Relaxed structures: amorphous SiO2/HfO2 with an oxide layer of 50% Gd and 50% Mg

Each slab has the added oxide between SiO2 below and HfO2 above. Learned potentials melted, quenched and relaxed it. DFT then relaxed only its middle, for up to 12 steps.

A slab (Gd4Hf24Mg4O106Si24), relaxed in r2SCAN:
162
Lattice="10.5 0 0 0 10.5 0 0 0 29" pbc="T T F"
O 2.996 5.014 5.164
O 5.246 6.572 5.505
O 5.366 3.873 5.565
Si 4.455 5.193 5.867
O 0.257 4.085 6.129
O 7.318 8.254 6.1
Si 1.819 4.564 6.232
O 7.016 1.911 6.304
O 10.146 8.079 6.454
Si 5.887 7.631 6.59
O 3.101 0.407 6.685
Si 5.922 2.995 6.825
O 2.465 3.141 6.753
O 4.772 8.794 6.843
O 1.563 6.036 6.895
Si 8.675 8.676 6.937
O 8.685 10.321 6.986
Si 8.118 1.306 7.338
Si 0.922 7.451 7.334
O 2.119 8.527 7.272
Si 3.167 1.871 7.433
O 9.255 2.443 7.449
Si 3.418 9.474 7.418
O 4.248 5.209 7.525
O 4.739 2.2 7.581
Si 10.026 3.853 7.582
O 6.521 4.073 7.916
O 9.201 5.213 7.983
O 6.17 6.789 7.963
Si 5.619 5.339 8.435
O 8.483 7.932 8.363
O 0.644 3.569 8.736
O 7.323 1.287 8.753
O 0.328 7.123 8.828
O 2.486 1.594 8.889
Si 9.276 6.598 8.881
O 3.622 9.763 9.021
Si 1.653 2.996 9.849
O 5.679 5.396 10.013
Si 2.713 0.118 10.063
O 2.534 4.318 10.178
Si 7.539 0.891 10.307
O 1.202 10.137 10.329
O 9.047 0.261 10.425
O 9.072 6.227 10.443
O 6.346 10.345 10.641
O 1.341 2.207 11.161
O 7.342 2.23 11.221
O 1.178 6.49 11.202
Si 10.284 10.037 11.201
O 3.709 0.227 11.301
Si 2.334 5.377 11.431
O 9.96 8.47 11.369
Si 10.12 6.882 11.542
Si 5.207 5.229 11.552
O 3.791 6.041 11.596
O 5.108 3.616 11.766
Si 5.243 10.309 11.86
Si 6.214 2.556 12.389
O 5.375 8.917 12.604
O 10.412 0.126 12.683
O 6.083 5.948 12.708
O 5.62 1.105 12.758
O 1.943 4.705 12.83
O 9.776 6.29 13.005
O 9.574 2.462 13.31
Gd 1.479 2.623 13.475
O 6.785 3.295 13.678
Si 9.65 0.958 13.9
Gd 8.751 4.407 13.898
O 3.437 1.915 13.988
Mg 1.025 6.016 14.043
Hf 5.428 7.402 13.969
O 3.56 7.982 14.225
O 8.299 0.293 14.433
O 0.889 8.099 14.459
O 0.401 4.329 14.945
O 7.047 8.166 14.876
O 0.367 1.06 14.982
Mg 5.868 4.243 15.241
Si 2.313 8.001 15.23
Si 4.207 1.532 15.334
Mg 9.617 8.105 15.281
O 5.187 0.188 15.467
O 7.617 4.944 15.575
O 4.974 6.048 15.601
O 2.224 6.412 15.777
Hf 7.084 9.887 15.819
O 4.928 2.788 16.084
O 3.001 1.289 16.44
O 10.025 6.563 16.388
O 2.553 9.06 16.418
O 8.938 9.325 16.674
Hf 0.72 4.996 16.792
Gd 1.138 0.279 16.865
O 2.526 4.161 17.095
Hf 3.697 5.897 17.239
Mg 4.36 9.746 17.176
Gd 8.17 5.972 17.355
O 6.291 9.169 17.522
O 9.776 4.032 17.681
Hf 3.624 2.597 18.019
O 9.963 0.867 18.238
O 7.482 0.989 18.201
O 4.76 4.454 18.194
O 4.275 7.717 18.183
O 4.693 0.879 18.262
O 2.086 6.48 18.537
O 1.913 1.845 18.724
Hf 8.629 2.665 18.747
O 7.498 4.453 18.716
Hf 8.467 9.678 18.664
O 7.831 7.624 18.846
O 1.674 9.627 19.063
Hf 5.953 8.043 19.477
Hf 2.714 8.086 19.552
Hf 5.951 0.937 19.745
Hf 0.663 0.831 19.881
Hf 5.887 4.278 19.851
O 7.043 2.557 20.103
O 4.528 2.675 20.081
O 4.356 9.328 20.146
O 6.925 9.717 20.059
O 9.907 2.476 20.211
O 5.252 6.202 20.196
O 9.777 9.748 20.178
O 2.905 0.867 21.789
O 8.156 0.868 21.779
O 2.906 4.346 21.788
O 8.157 4.345 21.78
O 2.919 7.856 21.784
O 8.17 7.856 21.775
O 0.186 0.858 21.985
O 5.434 0.858 21.984
O 0.187 4.351 21.986
O 5.435 4.351 21.984
O 0.197 7.854 21.976
O 5.445 7.855 21.972
Hf 4.318 2.605 22.275
Hf 9.57 2.604 22.268
Hf 4.33 6.104 22.266
Hf 9.583 6.102 22.262
Hf 4.33 9.605 22.268
Hf 9.582 9.605 22.26
Hf 1.66 0.856 23.376
Hf 6.913 0.857 23.367
Hf 1.662 4.351 23.375
Hf 6.913 4.351 23.368
Hf 1.668 7.853 23.369
Hf 6.92 7.854 23.36
O 8.207 2.606 23.748
O 2.964 6.103 23.739
O 8.214 6.103 23.73
O 2.964 9.607 23.74
O 8.215 9.607 23.729
O 0.512 2.604 23.798
O 2.956 2.607 23.757
O 5.765 2.606 23.797
O 0.523 6.107 23.793
O 5.775 6.109 23.788
O 0.522 9.601 23.791
O 5.776 9.602 23.79

A slab (Gd4Hf24Mg4O106Si24), relaxed in r2SCAN:
162
Lattice="10.5 0 0 0 10.5 0 0 0 29" pbc="T T F"
O 10.183 8.895 5.411
O 0.717 1.18 5.634
O 9.416 6.224 5.682
O 10.373 3.712 5.76
O 7.665 4.291 6.031
O 4.187 0.811 6.129
Si 0.645 10.102 6.106
O 5.076 3.48 6.174
Si 9.2 7.764 6.177
O 7.568 8.087 6.23
O 2.51 2.918 6.311
Si 9.216 4.729 6.335
O 2.205 9.547 6.262
Si 0.905 2.618 6.436
O 4.89 8.663 6.584
Si 3.995 2.358 6.703
O 5.842 6.102 6.741
Si 6.223 4.49 6.779
Si 3.746 9.859 6.802
Si 6.169 7.696 7.039
O 10.27 10.38 7.439
O 9.73 7.758 7.712
O 9.373 4.705 7.966
O 0.59 2.769 8.056
O 4.166 2.169 8.323
O 6.368 3.982 8.307
O 3.679 10.112 8.422
Si 9.988 9.17 8.453
O 6.127 0.39 8.604
O 6.428 7.874 8.663
O 3.791 4.812 8.835
Si 10.389 3.931 8.978
Si 4.596 0.791 9.085
O 0.977 9.071 9.073
O 8.571 9.499 9.13
Si 6.944 9.453 9.179
O 2.577 7.125 9.414
Si 5.259 4.37 9.479
O 1.126 4.871 9.514
Si 2.603 5.525 9.722
O 9.637 3.157 10.201
Si 1.815 8.298 10.253
O 5.072 3.176 10.543
O 5.674 5.601 10.461
O 4.507 0.775 10.692
O 6.698 9.541 10.818
O 2.712 9.33 11.118
O 8.719 0.75 11.239
O 3.147 5.452 11.262
O 0.854 7.566 11.352
O 8.988 8.494 11.4
Si 9.51 2.177 11.523
Mg 4.689 9.384 11.482
Si 4.477 2.193 11.655
Si 4.664 5.96 11.707
Si 8.1 9.82 11.742
O 4.827 7.529 12.002
O 0.451 1.842 12.162
O 2.98 2.229 12.169
Si 10.174 7.981 12.389
O 8.675 2.975 12.671
Gd 1.863 0.204 12.805
O 5.496 2.088 12.877
O 4.951 5.104 13.058
O 0.083 9.343 13.245
O 7.863 9.715 13.324
O 5.148 10.104 13.271
Mg 1.653 3.131 13.392
O 9.815 6.806 13.399
Si 5.555 0.972 14.095
Gd 5.525 8.084 14.132
Si 9.16 2.985 14.232
O 0 3.934 14.396
O 2.669 4.375 14.461
Si 4.09 5.12 14.481
O 1.852 1.582 14.74
O 3.82 6.727 14.693
O 2.772 9.677 14.718
O 9.536 1.517 14.769
O 7.414 6.812 14.782
Hf 9.265 10.103 14.821
O 6.887 1.342 14.873
Hf 9.294 5.797 15.047
O 8.179 3.974 15.099
O 4.39 1.18 15.243
Si 2.892 0.616 15.528
O 5.011 4.45 15.618
Mg 6.497 3.116 15.677
O 0.597 6.099 15.797
Gd 2.079 7.673 15.783
O 0.337 9.435 15.951
O 8.121 9.241 16.174
O 5.434 8.542 16.27
Gd 1.472 4.095 16.477
Hf 7.08 7.419 16.62
O 8.894 6.428 17.071
O 2.65 0.381 17.166
O 3.164 3.021 17.34
O 2.889 5.763 17.421
O 6.129 3.175 17.539
O 9.624 0.799 17.64
O 5.98 6.035 17.596
Hf 4.602 4.405 17.788
O 6.288 0.472 17.855
O 1.904 8.303 17.926
Mg 4.668 9.806 17.928
Hf 0.743 9.947 17.864
Hf 8.026 10.07 18.06
O 0.799 3.088 18.527
O 7.244 8.284 18.54
O 9.78 8.811 18.69
Hf 9.494 6.864 19.038
O 4.351 8.183 19.031
Hf 2.845 1.946 19.065
Hf 2.711 6.9 19.096
Hf 6.289 2.046 19.16
Hf 9.729 2.099 19.239
O 8.07 3.049 19.217
Hf 5.939 7 19.336
O 4.472 3.127 19.457
O 0.805 6.123 19.546
O 1.034 0.619 19.576
O 4.244 0.57 19.55
O 4.354 5.688 19.654
O 7.859 6.011 19.742
O 7.991 0.586 19.769
O 2.64 1.795 21.308
O 6.14 1.793 21.309
O 9.646 1.797 21.31
O 2.639 7.045 21.307
O 6.143 7.041 21.304
O 9.651 7.047 21.308
O 2.637 4.517 21.505
O 6.139 4.515 21.501
O 9.64 4.518 21.501
O 2.641 9.768 21.508
O 6.14 9.765 21.502
O 9.642 9.768 21.507
Hf 0.891 0.383 21.794
Hf 4.39 0.381 21.793
Hf 7.89 0.38 21.794
Hf 0.889 5.634 21.791
Hf 4.388 5.63 21.787
Hf 7.889 5.63 21.789
Hf 2.636 3.045 22.893
Hf 6.137 3.043 22.893
Hf 9.64 3.047 22.894
Hf 2.641 8.293 22.893
Hf 6.14 8.291 22.891
Hf 9.643 8.296 22.895
O 4.388 1.748 23.266
O 7.886 1.748 23.265
O 0.89 1.753 23.267
O 0.886 4.195 23.32
O 4.388 4.189 23.315
O 7.888 4.191 23.316
O 0.89 7.001 23.267
O 4.391 6.996 23.26
O 7.891 6.998 23.26
O 0.892 9.443 23.323
O 4.392 9.438 23.318
O 7.888 9.44 23.319

A slab (Gd4Hf24Mg4O106Si24), relaxed in r2SCAN:
162
Lattice="10.5 0 0 0 10.5 0 0 0 29" pbc="T T F"
O 1.71 0.561 5.35
O 2.025 3.406 5.478
O 2.77 6.049 5.74
O 9.518 6.581 5.73
O 8.828 3.955 5.789
O 10.242 9.147 5.824
O 4.935 7.755 5.853
O 2.35 8.626 5.858
Si 1.447 2 6.071
O 10.325 1.927 6.194
Si 1.227 9.735 6.193
O 7.623 1.511 6.299
Si 3.375 7.465 6.308
O 7.717 8.217 6.404
Si 2.111 4.739 6.454
Si 9.323 7.994 6.512
Si 8.882 2.516 6.566
Si 9.522 5.212 6.572
Si 6.15 8.318 6.824
O 5.924 9.937 6.917
O 0.576 4.932 6.952
Si 6.875 0.625 7.465
O 2.175 1.933 7.528
O 3.033 4.495 7.749
O 1.116 10.161 7.783
O 8.635 5.38 7.94
O 3.365 7.484 7.934
O 9.944 7.774 8.018
O 8.842 2.826 8.164
O 5.944 7.46 8.204
O 8.086 10.448 8.31
O 5.98 1.523 8.457
Si 1.67 0.915 8.681
Si 8.258 4.146 8.915
Si 4.543 7.228 9.023
O 6.67 3.954 9.138
Si 3.409 4.416 9.287
O 2.985 0.352 9.488
O 4.212 3.06 9.458
Si 5.772 2.681 9.572
Si 10.225 8.065 9.597
O 4.306 5.727 9.659
O 0.866 1.777 9.797
O 1.349 7.897 9.862
Si 8.288 10.35 9.985
O 4.044 8.259 10.148
O 9.699 9.516 10.056
O 9.16 4.241 10.228
O 2.072 4.153 10.27
O 9.606 6.96 10.591
O 8.38 1.246 10.706
O 7.106 9.402 10.707
Mg 0.166 5.316 10.779
Si 1.622 2.661 10.95
Si 2.57 8.147 10.891
Si 3.313 0.288 11.088
O 5.916 2.543 11.185
Mg 8.966 2.822 11.548
O 4.823 10.482 11.533
O 2.776 1.751 11.644
O 2.395 9.563 11.668
O 2.731 6.889 11.893
O 0.455 3.128 11.966
Si 6.055 9.464 11.99
O 5.504 7.904 12.338
Si 6.169 3.464 12.505
O 7.688 4.001 12.498
O 0.228 5.585 12.73
O 5.082 4.697 12.764
Gd 9.086 7.144 12.859
Hf 4.29 6.535 12.993
O 6.731 9.94 13.338
Si 0.691 4.144 13.404
O 2.269 3.971 13.664
O 9.786 8.966 13.671
O 6.088 2.586 13.88
O 9.982 3.629 14.293
O 7.919 6.409 14.541
Mg 6.698 0.811 14.62
O 3.548 7.141 14.72
Gd 7.914 4.232 14.84
Gd 3.947 3.137 15.032
Si 9.794 9.647 15.105
O 8.714 0.402 15.458
O 0.825 10.003 15.63
O 5.132 1.028 15.843
O 5.451 4.409 16.014
Mg 7.418 7.607 16.042
Si 3.926 7.641 16.204
O 2.426 4.086 16.341
O 9.162 8.671 16.291
O 5.455 7.238 16.467
O 3.523 9.16 16.634
O 8.751 3.865 16.762
Hf 1.789 10.241 17.313
O 6.81 9.352 17.369
O 3.3 6.69 17.49
Hf 8.617 10.358 17.519
Hf 5.269 0.235 17.603
O 3.24 1.132 17.741
Hf 5.413 5.381 17.684
O 7.346 6.403 17.664
O 0.035 0.747 17.847
O 7.11 1.29 17.758
Hf 1.983 5.019 17.885
O 0.083 6.002 17.949
Hf 8.726 5.024 18.234
O 3.863 4.216 18.625
O 6.682 4.203 18.725
O 1.629 8.777 18.685
O 9.096 8.897 18.91
O 1.423 3.422 18.965
O 4.792 9.214 19.114
Gd 6.955 7.978 19.226
Hf 3.3 2.407 19.32
Hf 0.004 7.521 19.324
Hf 10.495 2.056 19.387
Hf 7.184 2.431 19.381
Hf 3.481 7.782 19.38
O 9.024 3.471 19.488
O 5.217 1.534 19.573
O 5.115 6.549 19.646
O 8.706 1.006 19.828
O 1.842 6.437 19.847
O 1.763 1.104 19.917
O 8.821 6.436 19.897
O 3.497 2.335 21.469
O 6.997 2.342 21.474
O 10.491 2.339 21.463
O 3.506 7.583 21.464
O 7.012 7.59 21.468
O 10.496 7.585 21.459
O 0.001 5.056 21.66
O 3.502 5.056 21.665
O 7.001 5.062 21.671
O 3.504 10.308 21.656
O 7.002 10.312 21.663
O 10.499 10.311 21.653
Hf 1.75 0.923 21.942
Hf 8.75 0.93 21.948
Hf 1.751 6.169 21.946
Hf 8.754 6.178 21.95
Hf 5.252 0.926 21.954
Hf 5.252 6.174 21.953
Hf 0.002 8.839 23.043
Hf 3.503 8.837 23.047
Hf 3.498 3.585 23.056
Hf 6.999 3.592 23.06
Hf 10.498 3.586 23.052
Hf 7.007 8.84 23.052
O 1.742 2.289 23.417
O 5.245 2.292 23.43
O 8.75 2.297 23.426
O 1.752 7.542 23.412
O 5.257 7.543 23.423
O 8.762 7.546 23.425
O 1.749 4.733 23.48
O 5.246 4.735 23.485
O 8.751 4.74 23.481
O 1.753 9.983 23.467
O 5.252 9.983 23.477
O 8.755 9.99 23.474

A slab (Gd4Hf24Mg4O106Si24), relaxed in r2SCAN:
162
Lattice="10.5 0 0 0 10.5 0 0 0 29" pbc="T T F"
O 8.546 9.016 5.324
O 9.991 1.163 5.521
O 8.214 6.169 5.554
O 1.482 3.083 5.949
O 9.409 3.753 5.967
O 6.736 4.058 6.15
Si 7.879 7.685 6.088
Si 9.007 10.452 6.076
O 2.165 5.665 6.233
O 6.249 7.796 6.243
O 7.59 0.715 6.292
Si 10.462 2.546 6.31
Si 8.198 4.75 6.396
O 3.49 7.952 6.536
O 4.088 3.887 6.57
Si 2.477 4.132 6.717
O 5.176 10.099 6.759
Si 4.969 8.501 6.981
Si 2.273 7.023 7.131
Si 5.566 3.624 7.198
O 0.841 7.789 7.18
Si 6.334 0.602 7.311
O 9.816 9.944 7.401
O 5.664 2.043 7.511
O 8.616 7.689 7.525
O 10.492 2.224 7.893
Si 10.016 8.405 7.901
O 8.33 4.993 8.013
O 2.137 4.033 8.302
O 5.89 4.426 8.597
O 4.992 8.235 8.57
O 6.987 0.029 8.676
O 2.608 6.528 8.656
O 1.372 0.735 9.347
Si 7.31 4.896 9.277
Si 0.096 1.711 9.375
O 10.452 8.311 9.421
Si 2.356 5.149 9.481
O 3.694 10.083 9.673
O 9.179 1.098 9.781
Si 7.875 0.207 9.973
O 7.032 6.34 10.016
Si 4.429 8.703 9.995
Si 2.593 0.552 10.368
O 0.989 5.364 10.383
O 0.343 2.841 10.491
O 7.782 3.93 10.51
O 3.464 4.788 10.625
O 8.388 9.324 10.604
O 5.819 8.68 10.826
Mg 1.093 8.218 10.876
O 3.285 1.802 10.99
O 6.908 0.931 11.061
O 3.405 7.896 11.051
Si 6.458 7.23 11.227
Si 0.556 4.137 11.4
O 1.855 10.095 11.527
Si 8.179 3.982 12.111
O 5.323 6.547 12.148
Si 8.701 8.87 12.113
O 9.709 4.516 12.189
Si 3.26 4.558 12.261
O 7.622 7.644 12.317
O 10.177 8.251 12.325
O 1.765 3.901 12.444
Si 7.35 1.035 12.605
Mg 4.25 1.692 12.573
Si 3.863 7.425 12.69
O 8.144 2.451 12.781
O 4.343 3.599 13.007
O 3.119 5.994 13.017
O 8.273 10.223 13.024
O 7.224 4.836 13.067
Si 2.106 9.935 13.142
O 2.291 8.288 13.283
O 5.983 1.146 13.462
O 3.309 0.342 13.691
O 4.756 8.313 13.747
O 0.712 10.115 13.9
Gd 6.707 6.956 14.403
Hf 0.279 7.945 14.365
Gd 6.02 3.616 14.532
O 8.87 7.774 14.648
Gd 5.034 10.232 15.143
Mg 10.393 0.285 15.419
O 0.572 6.313 15.436
O 5.361 5.288 15.747
O 7.821 5.428 15.84
O 5.748 1.928 16.01
O 6.24 8.589 15.95
O 0.247 9.006 16.168
O 0.145 1.863 16.293
Mg 9.216 6.667 16.282
Gd 1.489 5.372 17.22
Hf 6.541 5.358 17.364
O 4.669 10.211 17.394
O 2.583 3.377 17.566
O 2.549 7.345 17.624
O 7.686 3.429 17.653
O 7.769 7.256 17.674
O 7.356 0.124 17.828
O 1.905 0.097 17.873
Hf 6.257 1.968 17.887
Hf 1.037 2.069 17.939
Hf 1.076 8.708 17.948
Hf 6.19 8.787 17.931
O 10.426 6.809 18.09
O 5.335 6.818 18.248
O 5.338 3.937 18.327
O 0.087 3.973 18.363
Hf 3.568 0.038 19.134
O 9.964 1.61 19.14
O 9.982 9.107 19.112
O 4.775 1.664 19.224
Hf 3.655 3.456 19.249
Hf 8.886 3.488 19.225
Hf 8.666 0.124 19.339
Hf 3.685 7.218 19.282
Hf 8.881 7.245 19.286
O 4.803 8.938 19.506
O 2.767 5.344 19.609
O 7.995 5.357 19.639
O 2.331 1.869 19.764
O 7.534 1.881 19.786
O 2.283 8.79 19.75
O 7.538 8.813 19.763
O 3.558 0.085 21.384
O 8.81 0.088 21.393
O 3.556 3.589 21.386
O 8.807 3.591 21.393
O 3.558 7.088 21.385
O 8.809 7.087 21.392
O 1.03 0.093 21.584
O 6.282 0.095 21.584
O 1.028 3.592 21.581
O 6.281 3.594 21.584
O 1.031 7.091 21.583
O 6.283 7.094 21.586
Hf 2.144 1.843 21.869
Hf 7.396 1.843 21.876
Hf 2.145 5.342 21.869
Hf 7.397 5.343 21.878
Hf 2.146 8.842 21.87
Hf 7.398 8.843 21.877
Hf 4.809 0.091 22.97
Hf 10.062 0.092 22.976
Hf 4.809 3.592 22.97
Hf 10.062 3.592 22.975
Hf 4.809 7.092 22.971
Hf 10.062 7.091 22.975
O 3.514 1.84 23.34
O 8.766 1.843 23.349
O 3.516 5.343 23.341
O 3.516 8.84 23.343
O 0.707 1.843 23.397
O 5.955 1.843 23.398
O 0.709 5.341 23.396
O 5.956 5.342 23.398
O 8.767 5.344 23.352
O 0.708 8.843 23.396
O 5.956 8.845 23.397
O 8.768 8.839 23.35

A slab (Gd4Hf24Mg4O106Si24), relaxed in r2SCAN:
162
Lattice="10.5 0 0 0 10.5 0 0 0 29" pbc="T T F"
O 1.194 2.421 5.312
O 9.444 0.815 5.672
O 3.773 2.955 5.737
O 1.853 4.984 5.695
O 1.628 7.661 5.79
O 5.391 8.342 5.946
Si 2.246 3.444 6.03
O 3.962 6.274 6.016
O 7.312 9.922 5.971
O 5.031 0.62 6.086
Si 0.433 1.247 6.134
O 1.341 10.381 6.091
O 9.752 8.802 6.261
Si 2.404 6.354 6.385
O 6.418 5.698 6.517
Si 0.856 8.887 6.528
Si 8.786 10.09 6.524
Si 4.861 2.137 6.644
Si 5.823 9.786 6.56
O 6.269 3.005 6.656
Si 5.295 6.881 6.66
Si 6.443 4.4 7.509
O 0.125 1.775 7.637
O 2.088 3.343 7.629
O 2.34 6.485 8.014
O 1.108 8.76 8.126
O 8.699 10.322 8.139
O 4.353 1.982 8.196
O 5.719 9.681 8.188
O 5.27 7.155 8.262
O 5.158 4.375 8.505
O 7.704 4.504 8.54
Si 0.986 2.712 8.617
Si 1.553 7.498 9.027
Si 5.941 8.342 9.117
Si 4.645 3.082 9.335
O 0.121 3.906 9.265
O 7.529 8.356 9.446
Si 8.379 9.756 9.619
O 0.52 6.529 9.812
O 1.541 1.968 9.944
O 5.753 2.329 10.165
Si 7.79 4.558 10.238
O 2.577 8.001 10.192
O 7.513 0.38 10.393
O 3.511 3.537 10.389
Si 0.222 5.046 10.372
O 5.174 8.393 10.507
O 9.673 9.422 10.514
O 8.134 3 10.646
Si 7.056 1.825 10.911
O 9.198 5.232 10.944
O 6.664 5.351 11.048
Si 2.168 2.96 11.08
Si 3.719 8.572 11.205
O 1.281 4.314 11.397
O 3.461 10.171 11.414
Si 10.044 9.332 12.108
O 1.011 10.045 12.221
Mg 5.33 6.204 12.341
O 6.623 1.796 12.45
O 2.47 1.967 12.361
Si 2.42 0.266 12.513
O 3.983 7.815 12.612
O 9.809 7.861 12.699
O 9.103 10.419 12.908
Gd 8.715 5.998 13.256
O 4.406 4.874 13.558
Si 6.894 2.564 13.832
O 7.495 4.059 13.766
O 6.814 6.844 13.753
Mg 3.165 3.382 14
O 2.935 10.387 13.976
O 1.286 3.861 14.147
Mg 4.329 8.953 14.287
Si 9.055 0.432 14.42
O 7.859 1.508 14.615
O 6.164 9.586 14.603
O 5.562 2.576 14.781
O 10.373 1.125 15.08
Gd 5.82 5.078 15.083
Hf 7.096 8.165 15.525
O 8.75 9.718 15.503
Hf 0.605 3.112 15.72
Mg 2.397 0.198 15.841
O 2.72 2.195 15.795
O 8.514 6.575 15.756
O 9.442 4.199 15.977
O 5.338 7.232 15.97
Gd 5.903 0.744 16.134
O 4.072 9.675 16.272
Si 8.901 5.428 16.855
O 5.035 4.369 17.031
O 1.725 4.274 17.058
O 1.072 9.913 17.066
Hf 9.637 0.139 17.192
O 7.704 1.332 17.289
O 0.033 1.925 17.48
Hf 3.44 3.094 17.464
O 6.974 8.94 17.492
O 2.434 7.211 17.631
Hf 4.234 8.079 17.551
O 7.633 5.178 17.894
O 4.907 1.699 17.998
O 10.057 5.761 18.029
O 9.678 8.889 18.364
Hf 1.75 5.509 18.652
O 2.393 2.098 18.811
Hf 5.513 5.124 18.814
Hf 1.323 8.865 18.788
O 5.287 7.05 18.91
O 3.324 9.311 18.884
O 3.534 4.671 18.991
Hf 7.446 1.884 19.144
O 9.082 0.613 19.251
Hf 7.911 8.964 19.279
Hf 0.337 2.037 19.393
O 8.937 3.282 19.505
Gd 3.846 0.744 19.691
Hf 9.032 5.29 19.705
O 1.087 7.087 19.846
O 1.207 0.134 19.887
O 6.544 0.13 19.854
O 6.368 3.605 19.854
O 0.886 3.98 19.852
O 7.99 7.067 19.883
O 4.976 1.905 21.491
O 10.226 1.907 21.489
O 4.975 5.408 21.49
O 10.225 5.408 21.488
O 4.975 8.906 21.488
O 10.225 8.909 21.488
O 2.254 1.899 21.686
O 7.504 1.901 21.686
O 2.254 5.398 21.685
O 7.504 5.399 21.687
O 2.254 8.899 21.685
O 7.503 8.899 21.685
Hf 1.14 0.149 21.974
Hf 6.391 0.149 21.973
Hf 1.141 3.649 21.973
Hf 6.391 3.651 21.975
Hf 1.141 7.15 21.971
Hf 6.391 7.149 21.974
Hf 3.726 1.899 23.075
Hf 8.977 1.9 23.075
Hf 3.726 5.399 23.075
Hf 8.977 5.399 23.073
Hf 3.727 8.898 23.073
Hf 8.977 8.899 23.074
O 5.022 0.151 23.446
O 10.272 0.154 23.447
O 5.021 3.654 23.446
O 10.272 3.655 23.444
O 5.022 7.154 23.447
O 10.273 7.154 23.444
O 2.582 0.148 23.5
O 7.832 0.149 23.498
O 2.581 3.648 23.5
O 7.831 3.649 23.502
O 2.581 7.148 23.498
O 7.832 7.149 23.499

A slab (Gd4Hf24Mg4O106Si24), relaxed in r2SCAN:
162
Lattice="10.5 0 0 0 10.5 0 0 0 29" pbc="T T F"
O 4.05 3.231 5.399
O 6.595 4.036 5.472
O 1.349 4.02 5.652
O 7.47 6.649 5.662
O 6.12 1.372 5.809
O 5.039 7.69 5.817
O 3.249 5.728 5.882
Si 5.555 2.891 5.984
O 6.96 9.418 6.019
Si 2.902 4.169 6.132
O 9.084 4.483 6.07
Si 7.578 5.099 6.236
Si 6.583 7.89 6.298
O 8.576 0.774 6.49
Si 0.034 3.964 6.636
Si 3.808 7.034 6.646
Si 7.029 0.372 6.745
O 2.605 8.134 6.756
O 0.008 2.388 7.024
O 0.534 10.145 6.988
Si 9.966 0.881 7.3
O 5.448 2.96 7.59
Si 1.488 8.949 7.642
O 2.979 3.756 7.723
O 0.316 5.029 7.828
O 6.995 5.216 7.771
O 6.71 7.757 7.923
O 4.504 6.445 8.02
O 0.514 7.755 8.198
O 6.599 0.377 8.369
Si 4.164 3.02 8.547
Si 6.077 6.374 8.49
O 2.411 9.719 8.727
O 9.461 0.794 8.83
Si 0.559 6.25 8.838
O 3.743 1.508 8.956
Si 2.52 0.662 9.637
O 1.203 1.621 9.698
O 9.728 6.035 9.749
O 1.833 6.238 9.859
Si 6.501 0.143 9.979
O 4.531 3.627 9.989
Si 10.101 1.739 10.052
O 9.629 3.321 10.141
O 6.223 6.123 10.055
O 5.247 9.755 10.282
Mg 3.7 8.754 10.431
O 6.454 1.711 10.511
Si 9.583 4.825 10.83
O 7.784 10.019 10.816
O 2.729 10.448 11.048
Si 5.409 2.752 11.133
O 9.721 1.102 11.488
Si 6.643 5.556 11.537
Si 1.571 6.131 11.5
O 8.255 5.263 11.644
O 6.088 4.056 11.814
O 0.436 4.973 11.753
O 0.925 7.522 12.01
O 3.007 5.809 12.145
Si 8.701 10.47 12.069
O 4.412 2.117 12.217
O 3.924 8.128 12.213
O 5.97 6.623 12.532
Mg 3.624 3.934 12.664
O 9.62 9.291 12.708
Gd 3.608 10.274 13.046
Si 4.351 6.745 13.098
O 7.787 0.531 13.302
Si 0.395 8.445 13.251
O 2.045 3.253 13.391
O 4.526 5.16 13.831
O 1.674 9.254 13.844
O 5.388 0.061 14.553
O 4.006 7.418 14.602
O 10.437 7.548 14.555
Si 7.009 0.476 14.73
O 2.882 1.086 14.819
Si 2.262 2.632 14.812
Mg 2.182 7.867 15.19
O 6.703 1.942 15.417
O 3.663 3.192 15.701
Gd 10.428 5.195 15.729
Mg 8.849 8.183 15.685
O 7.691 9.87 15.727
O 1.016 3.062 15.759
Hf 4.685 1.437 15.932
Gd 4.294 5.504 15.892
O 1.981 6.156 16.038
O 8.422 6.318 16.073
O 6.033 4.683 17.436
O 3.446 0.904 17.577
O 5.92 1.099 17.601
O 6.18 8.005 17.634
O 8.61 4.354 17.703
O 0.851 8.194 17.699
O 8.692 8.327 17.694
O 0.805 0.894 17.791
O 8.47 1.13 17.842
O 0.659 4.852 17.753
Hf 7.385 6.304 17.82
O 3.349 8.122 17.753
Gd 1.935 2.884 17.868
O 3.332 4.816 17.888
Hf 7.316 2.817 17.998
Hf 7.3 9.836 17.979
Hf 1.985 6.446 18.177
Hf 1.971 9.841 18.238
Hf 4.766 8.041 19.23
Hf 4.64 1.105 19.303
Hf 9.911 1.092 19.285
Hf 4.714 4.616 19.311
Hf 9.86 4.598 19.314
Hf 9.922 8.14 19.298
O 5.828 2.874 19.361
O 5.817 6.294 19.425
O 5.795 9.841 19.39
O 0.425 2.87 19.463
O 0.526 6.43 19.605
O 8.503 6.355 19.561
O 3.344 2.78 19.716
O 8.436 2.87 19.746
O 0.553 9.815 19.684
O 8.492 9.85 19.711
O 3.293 6.445 19.783
O 3.276 9.933 19.76
O 4.418 1.117 21.398
O 9.667 1.118 21.391
O 4.416 4.614 21.398
O 9.665 4.615 21.393
O 4.413 8.112 21.392
O 9.663 8.113 21.386
O 1.888 1.117 21.591
O 7.135 1.113 21.588
O 1.885 4.615 21.592
O 7.135 4.612 21.591
O 1.882 8.115 21.581
O 7.133 8.114 21.581
Hf 3.002 2.866 21.882
Hf 8.251 2.864 21.875
Hf 2.999 6.366 21.876
Hf 8.249 6.364 21.87
Hf 2.999 9.864 21.873
Hf 8.249 9.863 21.868
Hf 0.413 1.113 22.979
Hf 5.664 1.111 22.983
Hf 0.41 4.614 22.981
Hf 5.663 4.613 22.983
Hf 0.41 8.114 22.973
Hf 5.662 8.112 22.976
O 9.612 6.369 23.349
O 4.365 9.862 23.348
O 9.614 9.865 23.343
O 1.556 2.865 23.406
O 4.365 2.867 23.362
O 6.808 2.861 23.402
O 9.614 2.866 23.353
O 1.555 6.367 23.4
O 4.363 6.367 23.353
O 6.807 6.365 23.398
O 1.557 9.861 23.398
O 6.809 9.86 23.398
